Relaxed structures from a DFT study of the gas-phase protolysis PtCl2(CO)2 + HN(CH3)2 → Pt(N(CH3)2)Cl(CO)2 + HCl

They can include metastable forms and fragments. Learned potentials proposed many of the starting structures.

A free molecule (4 C, 1 Cl, 6 H, 1 N, 2 O and 1 Pt atoms, singlet), relaxed in ωB97X-D3(BJ):
15
pbc="F F F"
Pt 0.265 1.206 0.437
C 0.201 -1.691 0.579
H 1.1 -1.584 1.207
H -0.683 -1.726 1.245
H 0.275 -2.663 0.056
N 0.147 -0.627 -0.412
C -1.014 -0.752 -1.28
H -1.981 -0.722 -0.741
H -0.954 -1.714 -1.821
H -1.017 0.052 -2.034
C 0.367 2.975 1.264
O 0.369 3.984 1.773
C 1.851 1.205 -0.607
O 2.779 1.139 -1.25
Cl -1.703 0.917 1.584

The reactants' complex (4 C, 2 Cl, 7 H, 1 N, 2 O and 1 Pt atoms, singlet), relaxed in ωB97X-D3(BJ):
17
pbc="F F F"
Pt 1.029 1.474 0.634
C -0.474 2.354 1.381
O -1.364 2.862 1.859
C 1.034 2.343 -1.051
O 1.067 2.843 -2.064
Cl 1.234 0.492 2.715
Cl 2.982 0.48 -0.097
C -1.297 -1.254 0.637
H -1.589 -2.318 0.533
H -1.219 -1.014 1.708
H -2.102 -0.641 0.2
N -0.036 -0.936 -0.02
H 0.732 -1.389 0.462
C -0.005 -1.269 -1.437
H -0.75 -0.657 -1.974
H -0.233 -2.333 -1.642
H 0.991 -1.038 -1.842
